Relaxed surfaces of Ni3SnGe2 (Immm)

Miller indices refer to the conventional cell with roughly a = 5.1 Å, b = 7.8 Å, c = 8.8 Å. A slab's termination, or an adsorbate's site, needn't be the most stable one. Unless it was free, the lattice is the bulk crystal's, which may come from another functional.

A (010) slab (12 Ge, 18 Ni and 6 Sn atoms), relaxed in RPBE with the first 20 atoms held:
36
Lattice="5.2838 0 0 0 9.1471 0 0 0 24.5023" pbc="T T F"
Sn 0 4.574 5.947
Sn 2.642 0 6.068
Ni 2.642 4.574 6.446
Ni 0 0 6.536
Ni 1.328 2.311 6.48
Ni 3.956 2.311 6.48
Ni 1.328 6.836 6.48
Ni 3.956 6.836 6.48
Ge 0 1.603 8.319
Ge 2.642 3.107 8.336
Ge 2.642 6.04 8.336
Ge 0 7.544 8.319
Sn 2.642 0 9.781
Ni 0 0 10.234
Ni 1.321 2.287 10.275
Ni 3.963 2.287 10.275
Ni 2.642 4.574 10.316
Ni 1.321 6.86 10.275
Ni 3.963 6.86 10.275
Sn 0 4.574 10.77
Ge 0 1.409 12.236
Ge 2.642 2.929 12.207
Ge 2.642 6.218 12.207
Ge 0 7.738 12.236
Sn 0 4.574 13.729
Ni 2.642 4.574 14.031
Ni 1.315 2.258 14.15
Ni 3.969 2.258 14.15
Ni 1.315 6.889 14.15
Ni 3.969 6.889 14.15
Sn 2.642 0 14.393
Ni 0 0 14.469
Ge 2.642 3.169 16.088
Ge 2.642 5.978 16.088
Ge 0 1.775 16.225
Ge 0 7.372 16.225

A (010) slab with H added as an adsorbate (24 Ge, 1 H, 36 Ni and 12 Sn atoms), relaxed in RPBE with the first 40 atoms held:
73
Lattice="5.2838 9.1471 0 -5.2838 9.1471 0 0 0 24.5023" pbc="T T F"
Sn 0 4.574 5.947
Sn 0 13.721 5.947
Sn -2.642 9.147 6.068
Sn 2.642 9.147 6.068
Ni -2.642 4.574 6.446
Ni 2.642 4.574 6.446
Ni 0 0 6.536
Ni -1.328 2.311 6.48
Ni 1.328 2.311 6.48
Ni -1.328 6.836 6.48
Ni 1.328 6.836 6.48
Ni 0 9.147 6.536
Ni -1.328 11.458 6.48
Ni 1.328 11.458 6.48
Ni -1.328 15.983 6.48
Ni 1.328 15.983 6.48
Ge 0 1.603 8.319
Ge -2.642 6.04 8.336
Ge 2.642 6.04 8.336
Ge 0 7.544 8.319
Ge 0 10.75 8.319
Ge -2.642 12.254 8.336
Ge 2.642 12.254 8.336
Ge 0 16.691 8.319
Sn -2.642 9.147 9.781
Sn 2.642 9.147 9.781
Ni 0 0 10.234
Ni 0 9.147 10.234
Ni -1.321 2.287 10.275
Ni 1.321 2.287 10.275
Ni -2.642 4.574 10.316
Ni 2.642 4.574 10.316
Ni -3.963 6.86 10.275
Ni -1.321 6.86 10.275
Ni 1.321 6.86 10.275
Ni 3.963 6.86 10.275
Ni -1.321 11.434 10.275
Ni 1.321 11.434 10.275
Sn 0 4.574 10.77
Sn 0 13.721 10.77
Ge 0 1.393 12.241
Ge -2.634 6.229 12.213
Ge 2.634 6.229 12.213
Ge 0 7.701 12.225
Ge 0 10.593 12.225
Ge -2.634 12.066 12.213
Ge 2.634 12.066 12.213
Ge 0 16.901 12.241
Sn 0 4.578 13.73
Sn 0 13.717 13.73
Ni -2.642 4.574 14.025
Ni 2.642 4.574 14.025
Ni -3.975 6.904 14.124
Ni 3.975 6.904 14.124
Ni -3.975 11.39 14.124
Ni 3.975 11.39 14.124
Ni -1.322 6.89 14.206
Ni 1.322 6.89 14.206
Ni 0 9.147 14.242
Ni -1.322 11.405 14.206
Ni 1.322 11.405 14.206
Sn -2.67 9.147 14.377
Sn 2.67 9.147 14.377
Ni 0 0 14.936
Ge -2.643 5.967 16.1
Ge 2.643 5.967 16.1
Ge -2.643 12.327 16.1
Ge 2.643 12.327 16.1
Ge 0 7.584 16.22
Ge 0 10.711 16.22
Ge 0 2.078 16.268
Ge 0 16.216 16.268
H 0 0 16.509

A (010) slab with Cl added as an adsorbate (1 Cl, 24 Ge, 36 Ni and 12 Sn atoms), relaxed in RPBE with the first 40 atoms held:
73
Lattice="5.2838 9.1471 0 -5.2838 9.1471 0 0 0 24.5023" pbc="T T F"
Sn 0 4.574 5.947
Sn 0 13.721 5.947
Sn -2.642 9.147 6.068
Sn 2.642 9.147 6.068
Ni -2.642 4.574 6.446
Ni 2.642 4.574 6.446
Ni 0 0 6.536
Ni -1.328 2.311 6.48
Ni 1.328 2.311 6.48
Ni -1.328 6.836 6.48
Ni 1.328 6.836 6.48
Ni 0 9.147 6.536
Ni -1.328 11.458 6.48
Ni 1.328 11.458 6.48
Ni -1.328 15.983 6.48
Ni 1.328 15.983 6.48
Ge 0 1.603 8.319
Ge -2.642 6.04 8.336
Ge 2.642 6.04 8.336
Ge 0 7.544 8.319
Ge 0 10.75 8.319
Ge -2.642 12.254 8.336
Ge 2.642 12.254 8.336
Ge 0 16.691 8.319
Sn -2.642 9.147 9.781
Sn 2.642 9.147 9.781
Ni 0 0 10.234
Ni 0 9.147 10.234
Ni -1.321 2.287 10.275
Ni 1.321 2.287 10.275
Ni -2.642 4.574 10.316
Ni 2.642 4.574 10.316
Ni -3.963 6.86 10.275
Ni -1.321 6.86 10.275
Ni 1.321 6.86 10.275
Ni 3.963 6.86 10.275
Ni -1.321 11.434 10.275
Ni 1.321 11.434 10.275
Sn 0 4.574 10.77
Sn 0 13.721 10.77
Ge 0.039 1.404 12.244
Ge -2.642 6.249 12.225
Ge 2.642 6.209 12.184
Ge -0.039 7.744 12.244
Ge -0.039 10.551 12.244
Ge -2.642 12.045 12.225
Ge 2.642 12.085 12.184
Ge 0.039 16.891 12.244
Sn 0 4.574 13.738
Sn 0 13.721 13.738
Ni 2.642 4.581 14.005
Ni 2.642 13.713 14.005
Ni 1.321 6.891 14.1
Ni 3.963 6.891 14.1
Ni 1.321 11.403 14.1
Ni 3.963 11.403 14.1
Ni -3.961 6.886 14.202
Ni -1.323 6.886 14.202
Ni -3.961 11.408 14.202
Ni -1.323 11.408 14.202
Sn 2.642 9.147 14.35
Ni 0.008 9.147 14.437
Ni 5.276 9.147 14.437
Sn -2.642 9.147 14.903
Ge -2.642 5.924 16.106
Ge 2.642 6.007 16.059
Ge 2.642 12.287 16.059
Ge -2.642 12.37 16.106
Ge -0.054 1.778 16.213
Ge 0.054 7.369 16.213
Ge 0.054 10.925 16.213
Ge -0.054 16.516 16.213
Cl -2.642 9.147 17.452

A (010) slab (24 Ge, 36 Ni and 12 Sn atoms), relaxed in RPBE with the first 40 atoms held:
72
Lattice="5.2838 9.1471 0 -5.2838 9.1471 0 0 0 24.5023" pbc="T T F"
Sn 0 4.574 5.947
Sn 0 13.721 5.947
Sn -2.642 9.147 6.068
Sn 2.642 9.147 6.068
Ni -2.642 4.574 6.446
Ni 2.642 4.574 6.446
Ni 0 0 6.536
Ni -1.328 2.311 6.48
Ni 1.328 2.311 6.48
Ni -1.328 6.836 6.48
Ni 1.328 6.836 6.48
Ni 0 9.147 6.536
Ni -1.328 11.458 6.48
Ni 1.328 11.458 6.48
Ni -1.328 15.983 6.48
Ni 1.328 15.983 6.48
Ge 0 1.603 8.319
Ge -2.642 6.04 8.336
Ge 2.642 6.04 8.336
Ge 0 7.544 8.319
Ge 0 10.75 8.319
Ge -2.642 12.254 8.336
Ge 2.642 12.254 8.336
Ge 0 16.691 8.319
Sn -2.642 9.147 9.781
Sn 2.642 9.147 9.781
Ni 0 0 10.234
Ni 0 9.147 10.234
Ni -1.321 2.287 10.275
Ni 1.321 2.287 10.275
Ni -2.642 4.574 10.316
Ni 2.642 4.574 10.316
Ni -3.963 6.86 10.275
Ni -1.321 6.86 10.275
Ni 1.321 6.86 10.275
Ni 3.963 6.86 10.275
Ni -1.321 11.434 10.275
Ni 1.321 11.434 10.275
Sn 0 4.574 10.77
Sn 0 13.721 10.77
Ge 0 1.405 12.239
Ge -2.642 6.214 12.206
Ge 2.642 6.216 12.207
Ge 0 7.742 12.239
Ge 0 10.552 12.239
Ge -2.642 12.081 12.206
Ge 2.642 12.078 12.207
Ge 0 16.889 12.239
Sn 0 4.574 13.737
Sn 0 13.721 13.737
Ni -2.642 4.573 14.037
Ni 2.642 4.574 14.037
Ni -3.966 6.89 14.145
Ni -1.318 6.89 14.145
Ni 1.317 6.89 14.149
Ni 3.967 6.89 14.149
Ni -3.966 11.404 14.145
Ni -1.318 11.404 14.145
Ni 1.317 11.404 14.149
Ni 3.967 11.404 14.149
Sn -2.642 9.147 14.391
Sn 2.642 9.147 14.391
Ni 0.001 0 14.49
Ni -0.001 9.147 14.49
Ge -2.642 5.979 16.093
Ge 2.642 5.977 16.095
Ge -2.642 12.315 16.093
Ge 2.642 12.317 16.095
Ge 0.003 1.787 16.224
Ge -0.003 7.36 16.224
Ge -0.003 10.934 16.224
Ge 0.003 16.507 16.224

A (001) slab (8 Ge, 12 Ni and 4 Sn atoms), relaxed in RPBE with the first 12 atoms held:
24
Lattice="5.2838 0 0 0 7.7824 0 0 0 21.9859" pbc="T T F"
Sn 2.642 2.198 5.777
Sn 2.642 5.584 5.777
Ni 0 2.083 5.999
Ni 0 5.699 5.999
Ge 0 0 7.139
Ge 0 3.891 7.552
Ni 1.321 1.946 8.177
Ni 3.963 1.946 8.177
Ni 1.321 5.837 8.177
Ni 3.963 5.837 8.177
Ge 2.642 0 8.833
Ge 2.642 3.891 9.022
Sn 0 1.475 10.43
Ni 2.642 1.911 10.448
Ni 2.642 5.872 10.448
Sn 0 6.307 10.43
Ge 2.642 3.891 12.001
Ge 2.642 0 12.155
Ni 1.29 1.964 12.686
Ni 3.994 1.964 12.686
Ni 1.29 5.818 12.686
Ni 3.994 5.818 12.686
Ge 0 3.891 13.21
Ge 0 0 13.385
